Relaxed structures from a DFT study of diethyl disulfide adsorbed on amorphous Si3N4 with 4.3 NH2 and 4.3 NH per nm²

They can include metastable forms and reference structures, such as a clean host or a free molecule. Learned potentials proposed many of the starting structures, and made any amorphous part.

A slab (C4H38N46S2Si31), relaxed in r2SCAN+rVV10 with the first 39 atoms held:
121
Lattice="10.7284 0 0 0.5929 10.8538 0 0 0 32.5" pbc="T T F"
H 2.188 4.547 6
H 5.754 2.33 6.18
H 10.494 4.26 6.169
H 3.997 7.335 6.398
H 6.981 8.052 6.418
H 3.483 2.948 6.589
H 6.258 10.457 6.727
H 5.228 4.858 6.786
Si 1.007 4.578 6.898
H 1.956 8.568 7.009
H 10.335 1.802 7.178
N 3.734 6.919 7.282
Si 5.192 1.868 7.478
N 3.711 2.662 7.536
N 8.811 6.255 7.483
H 2.967 10.382 7.474
N 5.474 0.144 7.553
H 8.732 0.884 7.606
H 11.187 8.916 7.608
N 0.959 6.191 7.706
Si 7.428 7.49 7.714
N 8.138 0.096 7.828
Si 4.791 5.75 7.882
Si 2.231 7.385 7.867
N 10.335 8.554 8.019
N 1.193 3.546 8.276
Si 10.277 6.88 8.401
N 3.258 10.443 8.433
Si 10.619 2.415 8.501
N 6.178 6.616 8.522
Si 6.696 0.455 8.708
N 6.376 2.136 8.84
Si 2.89 3.427 8.774
Si 9.291 9.658 8.783
Si 8.696 4.95 8.914
N 7.897 8.588 8.904
N 9.094 3.269 8.985
N 3.942 4.813 9.137
N 2.371 7.853 9.543
Si 2.266 0.797 9.615
N 0.546 1.14 9.557
Si 3.483 9.261 9.632
Si 7.496 3.029 9.84
N 9.79 5.974 9.783
N 7.278 4.744 9.901
N 3.086 2.26 9.996
N 4.979 8.627 9.993
Si 6.634 8.925 10.034
Si 6.419 6.201 10.216
N 7.106 10.534 10.344
N 9.654 10.531 10.306
Si 3.923 5.082 10.827
N 3.426 10.561 10.812
Si 10.535 0.271 10.896
Si 1.975 7.057 11.102
N 7.003 7.606 11.12
N 5.008 6.276 11.24
N 2.301 5.331 11.291
Si 10.03 5.749 11.437
N 7.788 2.454 11.458
Si 8.439 10.336 11.499
Si 3.653 2.446 11.626
N 4.646 3.782 11.603
Si 4.722 7.94 11.615
N 0.969 9.682 11.608
N 0.389 7.042 11.75
N 10.499 4.111 11.776
N 3.046 7.99 12.134
N 4.737 1.265 12.254
N 10.493 1.358 12.264
Si 9.44 2.759 12.268
N 8.982 8.858 12.337
Si 4.368 10.705 12.273
Si 1.417 4.231 12.367
Si 10.652 8.566 12.411
Si 6.454 1.761 12.541
H 5.096 4.014 12.485
N 8.742 6.047 12.529
Si 7.927 7.529 12.543
N 2.213 2.697 12.57
N 5.233 9.273 12.614
Si 2.145 9.354 12.832
N 7.382 0.369 12.889
H 8.479 5.306 13.167
Si 1.274 1.389 13.263
H 5.931 9.195 13.346
N 2.933 10.818 13.329
H 7.933 10.685 13.742
N 6.237 2.871 13.831
N 9.083 3.184 13.923
N 0.873 8.77 13.869
N 1.258 4.803 14.002
N 7.081 7.73 14.042
H 0.899 5.746 14.091
H 7.082 3.274 14.221
H 9.847 3.751 14.285
H 6.3 7.115 14.258
H 9.008 2.369 14.525
H 5.512 2.676 14.506
H 2.118 4.747 14.537
H 1.029 8.036 14.547
H 7.695 7.781 14.845
N 0.849 1.67 14.905
H 4.168 8.782 14.948
S 4.461 5.702 15.126
H 0.765 2.637 15.19
H 1.437 1.169 15.554
H 6.503 4.764 15.803
C 4.024 8.576 16.009
S 3.219 6.942 16.166
H 2.17 9.685 16.159
C 5.687 5.2 16.387
H 5.002 8.524 16.491
H 3.622 10.595 16.587
C 3.136 9.62 16.664
H 4.799 3.305 16.927
H 6.068 6.108 16.858
C 5.136 4.225 17.408
H 2.971 9.402 17.721
H 4.287 4.664 17.934
H 5.899 3.97 18.146

A slab (C4H38N46S2Si31), relaxed in r2SCAN+rVV10 with the first 39 atoms held:
121
Lattice="10.7284 0 0 0.5929 10.8538 0 0 0 32.5" pbc="T T F"
H 2.188 4.547 6
H 5.754 2.33 6.18
H 10.494 4.26 6.169
H 3.997 7.335 6.398
H 6.981 8.052 6.418
H 3.483 2.948 6.589
H 6.258 10.457 6.727
H 5.228 4.858 6.786
Si 1.007 4.578 6.898
H 1.956 8.568 7.009
H 10.335 1.802 7.178
N 3.734 6.919 7.282
Si 5.192 1.868 7.478
N 3.711 2.662 7.536
N 8.811 6.255 7.483
H 2.967 10.382 7.474
N 5.474 0.144 7.553
H 8.732 0.884 7.606
H 11.187 8.916 7.608
N 0.959 6.191 7.706
Si 7.428 7.49 7.714
N 8.138 0.096 7.828
Si 4.791 5.75 7.882
Si 2.231 7.385 7.867
N 10.335 8.554 8.019
N 1.193 3.546 8.276
Si 10.277 6.88 8.401
N 3.258 10.443 8.433
Si 10.619 2.415 8.501
N 6.178 6.616 8.522
Si 6.696 0.455 8.708
N 6.376 2.136 8.84
Si 2.89 3.427 8.774
Si 9.291 9.658 8.783
Si 8.696 4.95 8.914
N 7.897 8.588 8.904
N 9.094 3.269 8.985
N 3.942 4.813 9.137
N 2.371 7.853 9.543
Si 2.266 0.796 9.618
N 0.545 1.142 9.561
Si 3.486 9.261 9.629
Si 7.498 3.027 9.841
N 9.794 5.97 9.782
N 7.277 4.741 9.899
N 3.082 2.262 10
N 4.979 8.624 9.996
Si 6.637 8.92 10.038
Si 6.421 6.199 10.217
N 7.103 10.532 10.342
N 9.65 10.535 10.309
Si 3.924 5.085 10.826
N 3.431 10.558 10.81
Si 10.533 0.275 10.899
Si 1.968 7.059 11.101
N 7.018 7.596 11.11
N 5.008 6.28 11.244
N 2.301 5.335 11.289
Si 10.026 5.745 11.437
N 7.793 2.449 11.458
Si 8.431 10.344 11.5
Si 3.661 2.449 11.626
N 4.652 3.785 11.594
Si 4.712 7.941 11.613
N 0.967 9.675 11.591
N 10.505 4.107 11.778
N 11.111 7.044 11.754
N 3.037 7.986 12.142
N 4.74 1.265 12.252
N 10.503 1.354 12.279
Si 9.442 2.757 12.272
N 8.969 8.863 12.343
Si 4.376 10.703 12.273
Si 1.419 4.237 12.364
Si 10.64 8.573 12.401
Si 6.456 1.768 12.549
H 5.096 4.015 12.48
N 8.735 6.036 12.52
Si 7.924 7.522 12.543
N 2.228 2.713 12.582
N 5.249 9.27 12.601
Si 2.14 9.367 12.821
N 7.389 0.379 12.895
H 8.509 5.304 13.184
Si 1.304 1.405 13.272
N 2.935 10.817 13.317
H 5.826 9.129 13.424
H 7.877 10.666 13.724
N 6.218 2.864 13.833
N 9.054 3.233 13.901
N 0.854 8.811 13.861
N 1.26 4.836 13.994
H 0.858 5.766 14.046
N 7.085 7.694 14.05
H 6.986 3.401 14.208
H 9.84 3.73 14.31
H 6.463 6.941 14.334
H 8.794 2.475 14.52
H 5.462 2.724 14.484
H 2.154 4.848 14.478
H 3.209 7.423 14.639
H 0.955 8.13 14.599
H 7.708 7.897 14.823
N 1.016 1.776 14.92
H 0.735 2.722 15.136
S 4.483 5.552 15.064
H 0.498 1.102 15.465
C 3.517 7.007 15.604
H 5.147 8.395 15.863
H 3.475 2.8 15.977
H 2.625 6.656 16.127
C 4.295 8.012 16.426
H 3.653 8.858 16.684
H 1.866 4.54 16.76
S 4.966 4.53 16.761
C 3.627 3.299 16.937
H 4.658 7.56 17.351
C 2.322 3.853 17.474
H 4.059 2.566 17.626
H 1.615 3.037 17.636
H 2.473 4.38 18.417

A slab (C4H38N46S2Si31), relaxed in r2SCAN+rVV10 with the first 39 atoms held:
121
Lattice="10.7284 0 0 0.5929 10.8538 0 0 0 32.5" pbc="T T F"
H 2.188 4.547 6
H 5.754 2.33 6.18
H 10.494 4.26 6.169
H 3.997 7.335 6.398
H 6.981 8.052 6.418
H 3.483 2.948 6.589
H 6.258 10.457 6.727
H 5.228 4.858 6.786
Si 1.007 4.578 6.898
H 1.956 8.568 7.009
H 10.335 1.802 7.178
N 3.734 6.919 7.282
Si 5.192 1.868 7.478
N 3.711 2.662 7.536
N 8.811 6.255 7.483
H 2.967 10.382 7.474
N 5.474 0.144 7.553
H 8.732 0.884 7.606
H 11.187 8.916 7.608
N 0.959 6.191 7.706
Si 7.428 7.49 7.714
N 8.138 0.096 7.828
Si 4.791 5.75 7.882
Si 2.231 7.385 7.867
N 10.335 8.554 8.019
N 1.193 3.546 8.276
Si 10.277 6.88 8.401
N 3.258 10.443 8.433
Si 10.619 2.415 8.501
N 6.178 6.616 8.522
Si 6.696 0.455 8.708
N 6.376 2.136 8.84
Si 2.89 3.427 8.774
Si 9.291 9.658 8.783
Si 8.696 4.95 8.914
N 7.897 8.588 8.904
N 9.094 3.269 8.985
N 3.942 4.813 9.137
N 2.371 7.853 9.543
Si 2.264 0.796 9.617
N 0.542 1.14 9.561
Si 3.485 9.26 9.629
Si 7.495 3.029 9.839
N 9.798 5.967 9.786
N 7.276 4.742 9.896
N 3.077 2.265 10.002
N 4.979 8.625 9.993
Si 6.636 8.919 10.036
Si 6.422 6.201 10.216
N 7.104 10.531 10.342
N 9.649 10.525 10.31
Si 3.919 5.093 10.823
N 3.427 10.558 10.807
Si 10.527 0.271 10.896
Si 1.971 7.066 11.104
N 7.022 7.596 11.107
N 5.009 6.282 11.241
N 2.296 5.341 11.276
Si 10.036 5.745 11.445
N 7.785 2.457 11.458
Si 8.43 10.335 11.503
Si 3.657 2.45 11.627
N 4.642 3.793 11.603
Si 4.711 7.944 11.614
N 0.967 9.685 11.609
N 10.522 4.107 11.8
N 0.388 7.049 11.761
N 3.04 7.997 12.139
N 4.741 1.266 12.237
N 10.483 1.36 12.268
Si 9.429 2.775 12.268
Si 4.377 10.706 12.263
Si 1.449 4.256 12.384
Si 10.644 8.573 12.416
N 8.97 8.858 12.353
Si 6.451 1.766 12.547
H 5.059 4.056 12.489
N 8.743 6.036 12.528
Si 7.923 7.515 12.543
N 2.229 2.706 12.594
N 5.251 9.278 12.595
Si 2.147 9.369 12.835
N 7.384 0.378 12.89
Si 1.268 1.401 13.228
H 8.546 5.306 13.206
N 2.942 10.836 13.315
H 5.867 9.159 13.393
H 7.879 10.673 13.725
N 6.2 2.785 13.892
N 8.998 3.229 13.888
N 0.864 8.808 13.874
N 1.48 4.961 13.968
N 7.034 7.678 14.021
H 0.863 5.755 14.09
H 6.823 3.518 14.194
H 6.274 7.021 14.179
H 5.293 2.819 14.329
H 8.497 2.523 14.415
H 9.834 3.46 14.416
H 0.986 8.108 14.592
H 1.321 4.285 14.707
N 0.78 1.815 14.84
H 7.613 7.683 14.852
H 4.171 8.379 14.897
H 10.697 1.296 15.155
S 4.519 5.404 15.277
H 1.524 1.656 15.511
H 2.549 6.574 15.498
C 4.034 8.097 15.942
C 3.481 6.693 16.054
S 6.197 5.364 16.441
H 4.997 8.183 16.448
H 3.342 8.811 16.396
H 4.512 2.862 16.77
H 6.205 2.378 16.899
H 3.301 6.398 17.09
C 5.382 2.859 17.429
C 5.742 4.273 17.835
H 5.136 2.264 18.311
H 4.937 4.752 18.396
H 6.637 4.295 18.465

A slab (C4H38N46S2Si31), relaxed in r2SCAN+rVV10 with the first 39 atoms held:
121
Lattice="10.7284 0 0 0.5929 10.8538 0 0 0 32.5" pbc="T T F"
H 2.188 4.547 6
H 5.754 2.33 6.18
H 10.494 4.26 6.169
H 3.997 7.335 6.398
H 6.981 8.052 6.418
H 3.483 2.948 6.589
H 6.258 10.457 6.727
H 5.228 4.858 6.786
Si 1.007 4.578 6.898
H 1.956 8.568 7.009
H 10.335 1.802 7.178
N 3.734 6.919 7.282
Si 5.192 1.868 7.478
N 3.711 2.662 7.536
N 8.811 6.255 7.483
H 2.967 10.382 7.474
N 5.474 0.144 7.553
H 8.732 0.884 7.606
H 11.187 8.916 7.608
N 0.959 6.191 7.706
Si 7.428 7.49 7.714
N 8.138 0.096 7.828
Si 4.791 5.75 7.882
Si 2.231 7.385 7.867
N 10.335 8.554 8.019
N 1.193 3.546 8.276
Si 10.277 6.88 8.401
N 3.258 10.443 8.433
Si 10.619 2.415 8.501
N 6.178 6.616 8.522
Si 6.696 0.455 8.708
N 6.376 2.136 8.84
Si 2.89 3.427 8.774
Si 9.291 9.658 8.783
Si 8.696 4.95 8.914
N 7.897 8.588 8.904
N 9.094 3.269 8.985
N 3.942 4.813 9.137
N 2.371 7.853 9.543
Si 2.26 0.795 9.616
N 0.538 1.138 9.563
Si 3.485 9.26 9.627
Si 7.497 3.029 9.84
N 9.803 5.961 9.788
N 7.275 4.74 9.893
N 3.075 2.26 9.995
N 4.978 8.623 9.993
Si 6.636 8.917 10.035
Si 6.422 6.198 10.216
N 7.099 10.529 10.339
N 9.642 10.526 10.316
Si 3.916 5.098 10.823
N 3.423 10.557 10.807
Si 10.523 0.271 10.899
Si 1.962 7.069 11.101
N 7.032 7.591 11.099
N 5.011 6.284 11.246
N 2.289 5.348 11.266
N 7.792 2.46 11.462
Si 10.04 5.742 11.45
Si 8.419 10.345 11.508
Si 3.652 2.451 11.619
N 4.63 3.795 11.597
Si 4.703 7.943 11.612
N 0.961 9.684 11.61
N 10.53 4.113 11.832
N 11.108 7.057 11.763
N 3.035 7.996 12.14
N 4.741 1.27 12.228
N 10.481 1.354 12.276
Si 9.437 2.775 12.28
Si 4.381 10.709 12.257
Si 1.469 4.263 12.398
Si 10.635 8.579 12.424
N 8.957 8.867 12.373
Si 6.444 1.783 12.539
H 5.071 4.014 12.487
N 8.726 6.022 12.512
Si 7.923 7.509 12.538
N 2.223 2.696 12.579
N 5.256 9.277 12.585
Si 2.145 9.369 12.83
N 7.369 0.389 12.899
Si 1.274 1.401 13.229
H 8.581 5.323 13.232
N 2.946 10.83 13.315
H 5.842 9.141 13.402
H 7.717 10.64 13.674
N 6.184 2.894 13.816
N 9.013 3.193 13.918
N 0.863 8.816 13.879
N 1.604 4.98 13.957
N 7.041 7.648 14.032
H 1.249 5.918 14.074
H 6.948 3.436 14.192
H 6.424 6.883 14.277
H 8.592 2.424 14.428
H 9.863 3.435 14.421
H 5.45 2.701 14.48
H 0.98 8.129 14.609
H 1.377 4.395 14.749
N 0.808 1.838 14.84
H 7.624 7.866 14.83
H 4.373 8.994 15.136
H 10.776 1.281 15.211
H 8.177 0.239 15.426
H 1.585 1.776 15.488
S 4.968 0.08 15.7
C 4.59 9.438 16.111
H 2.648 10.342 16.273
H 10.022 10.364 16.427
C 8.538 0.146 16.451
H 5.254 8.756 16.647
H 8.825 1.139 16.804
C 3.321 9.735 16.881
H 2.806 8.803 17.133
H 7.807 9.384 17.062
S 5.931 0.52 17.441
C 8.071 10.402 17.356
H 3.542 10.262 17.81
H 8.41 10.362 18.395

A slab (C4H38N46S2Si31), relaxed in r2SCAN+rVV10 with the first 39 atoms held:
121
Lattice="10.7284 0 0 0.5929 10.8538 0 0 0 32.5" pbc="T T F"
H 2.188 4.547 6
H 5.754 2.33 6.18
H 10.494 4.26 6.169
H 3.997 7.335 6.398
H 6.981 8.052 6.418
H 3.483 2.948 6.589
H 6.258 10.457 6.727
H 5.228 4.858 6.786
Si 1.007 4.578 6.898
H 1.956 8.568 7.009
H 10.335 1.802 7.178
N 3.734 6.919 7.282
Si 5.192 1.868 7.478
N 3.711 2.662 7.536
N 8.811 6.255 7.483
H 2.967 10.382 7.474
N 5.474 0.144 7.553
H 8.732 0.884 7.606
H 11.187 8.916 7.608
N 0.959 6.191 7.706
Si 7.428 7.49 7.714
N 8.138 0.096 7.828
Si 4.791 5.75 7.882
Si 2.231 7.385 7.867
N 10.335 8.554 8.019
N 1.193 3.546 8.276
Si 10.277 6.88 8.401
N 3.258 10.443 8.433
Si 10.619 2.415 8.501
N 6.178 6.616 8.522
Si 6.696 0.455 8.708
N 6.376 2.136 8.84
Si 2.89 3.427 8.774
Si 9.291 9.658 8.783
Si 8.696 4.95 8.914
N 7.897 8.588 8.904
N 9.094 3.269 8.985
N 3.942 4.813 9.137
N 2.371 7.853 9.543
Si 2.267 0.796 9.617
N 0.546 1.138 9.554
Si 3.485 9.262 9.631
Si 7.497 3.028 9.84
N 9.792 5.973 9.782
N 7.277 4.743 9.898
N 3.083 2.262 10
N 4.979 8.625 9.993
Si 6.636 8.922 10.036
Si 6.42 6.2 10.217
N 7.104 10.533 10.343
N 9.652 10.529 10.306
Si 3.923 5.083 10.827
N 3.429 10.56 10.813
Si 10.534 0.271 10.891
Si 1.971 7.059 11.101
N 7.01 7.601 11.116
N 5.008 6.278 11.243
N 2.302 5.334 11.294
Si 10.028 5.747 11.436
N 7.792 2.453 11.456
Si 8.434 10.34 11.499
Si 3.655 2.446 11.63
N 4.644 3.784 11.603
Si 4.719 7.941 11.614
N 0.972 9.677 11.596
N 10.505 4.111 11.774
N 0.386 7.044 11.753
N 3.041 7.988 12.141
N 4.74 1.268 12.258
N 10.495 1.358 12.257
Si 9.44 2.759 12.265
N 8.975 8.861 12.337
Si 4.376 10.706 12.276
Si 1.417 4.23 12.365
Si 10.645 8.572 12.402
Si 6.46 1.768 12.55
H 5.103 4.012 12.481
N 8.736 6.037 12.52
Si 7.928 7.525 12.543
N 2.216 2.698 12.579
N 5.241 9.272 12.607
Si 2.144 9.364 12.829
N 7.386 0.374 12.89
H 8.504 5.309 13.184
Si 1.269 1.387 13.261
N 2.937 10.82 13.328
H 5.889 9.156 13.379
H 7.935 10.692 13.743
N 6.241 2.872 13.831
N 9.086 3.203 13.91
N 0.857 8.802 13.859
N 1.259 4.81 14.002
N 7.092 7.715 14.047
H 0.883 5.749 14.079
H 7.04 3.358 14.216
H 9.86 3.742 14.29
H 6.435 6.989 14.325
H 8.925 2.414 14.526
H 5.489 2.733 14.486
H 2.129 4.764 14.523
H 2.968 7.181 14.565
H 0.938 8.145 14.619
H 7.71 7.904 14.826
N 0.832 1.635 14.903
S 4.516 5.554 15.065
H 0.704 2.588 15.213
H 4.843 8.561 15.419
H 1.436 1.139 15.541
C 3.423 6.941 15.532
H 3.556 2.696 15.647
C 4.128 8.142 16.127
H 2.642 6.554 16.192
H 3.397 8.918 16.368
H 4.843 1.934 16.607
C 3.9 2.482 16.662
S 5.315 4.91 16.826
H 4.655 7.869 17.043
H 3.156 1.831 17.128
C 4.055 3.754 17.47
H 3.111 4.295 17.56
H 4.408 3.544 18.484

A slab (C4H38N46S2Si31), relaxed in r2SCAN+rVV10 with the first 39 atoms held:
121
Lattice="10.7284 0 0 0.5929 10.8538 0 0 0 32.5" pbc="T T F"
H 2.188 4.547 6
H 5.754 2.33 6.18
H 10.494 4.26 6.169
H 3.997 7.335 6.398
H 6.981 8.052 6.418
H 3.483 2.948 6.589
H 6.258 10.457 6.727
H 5.228 4.858 6.786
Si 1.007 4.578 6.898
H 1.956 8.568 7.009
H 10.335 1.802 7.178
N 3.734 6.919 7.282
Si 5.192 1.868 7.478
N 3.711 2.662 7.536
N 8.811 6.255 7.483
H 2.967 10.382 7.474
N 5.474 0.144 7.553
H 8.732 0.884 7.606
H 11.187 8.916 7.608
N 0.959 6.191 7.706
Si 7.428 7.49 7.714
N 8.138 0.096 7.828
Si 4.791 5.75 7.882
Si 2.231 7.385 7.867
N 10.335 8.554 8.019
N 1.193 3.546 8.276
Si 10.277 6.88 8.401
N 3.258 10.443 8.433
Si 10.619 2.415 8.501
N 6.178 6.616 8.522
Si 6.696 0.455 8.708
N 6.376 2.136 8.84
Si 2.89 3.427 8.774
Si 9.291 9.658 8.783
Si 8.696 4.95 8.914
N 7.897 8.588 8.904
N 9.094 3.269 8.985
N 3.942 4.813 9.137
N 2.371 7.853 9.543
Si 2.264 0.796 9.616
N 0.542 1.139 9.56
Si 3.485 9.26 9.628
Si 7.495 3.029 9.839
N 9.801 5.963 9.787
N 7.275 4.741 9.893
N 3.077 2.263 10.001
N 4.979 8.621 9.99
Si 6.636 8.918 10.036
Si 6.423 6.2 10.217
N 7.101 10.531 10.344
N 9.646 10.529 10.31
Si 3.917 5.096 10.823
N 3.431 10.56 10.806
Si 10.528 0.269 10.895
Si 1.965 7.069 11.102
N 7.027 7.595 11.105
N 5.012 6.281 11.249
N 2.293 5.345 11.273
Si 10.039 5.742 11.447
N 7.784 2.458 11.46
Si 8.427 10.342 11.504
Si 3.652 2.449 11.627
N 4.634 3.792 11.599
Si 4.705 7.943 11.61
N 0.971 9.681 11.599
N 10.527 4.11 11.818
N 11.112 7.052 11.762
N 3.037 7.998 12.136
N 4.741 1.27 12.247
N 10.481 1.355 12.268
Si 9.433 2.774 12.273
Si 4.378 10.707 12.262
Si 1.46 4.261 12.396
Si 10.641 8.58 12.414
N 8.967 8.867 12.356
Si 6.449 1.774 12.547
H 5.09 4.027 12.473
N 8.727 6.025 12.51
Si 7.931 7.515 12.539
N 2.226 2.7 12.592
N 5.244 9.274 12.595
Si 2.146 9.372 12.834
N 7.381 0.384 12.896
Si 1.266 1.399 13.231
H 8.583 5.327 13.231
N 2.944 10.835 13.314
H 5.895 9.14 13.362
H 7.871 10.673 13.727
N 6.198 2.846 13.855
N 9.005 3.209 13.903
N 0.855 8.831 13.868
N 1.552 4.973 13.966
N 7.059 7.689 14.021
H 1.082 5.862 14.078
H 6.899 3.485 14.195
H 6.391 6.973 14.274
H 8.556 2.461 14.42
H 5.354 2.806 14.401
H 9.85 3.443 14.416
H 1.331 4.353 14.735
H 4.648 5.399 14.739
H 0.94 8.204 14.653
N 0.774 1.823 14.835
H 4.18 7.823 14.773
H 7.599 7.925 14.843
H 5.052 10.147 15.104
H 10.715 1.278 15.168
H 2.772 6.959 15.359
H 1.523 1.714 15.51
C 3.816 7.188 15.584
C 4.611 5.904 15.71
H 5.862 0.001 15.921
H 3.851 1.552 15.891
H 5.629 6.101 16.056
C 5.427 10.503 16.064
H 4.144 5.223 16.423
C 3.944 0.74 16.621
H 2.947 0.342 16.815
S 3.758 8.198 17.1
S 5.602 9.055 17.166
H 4.345 1.147 17.55
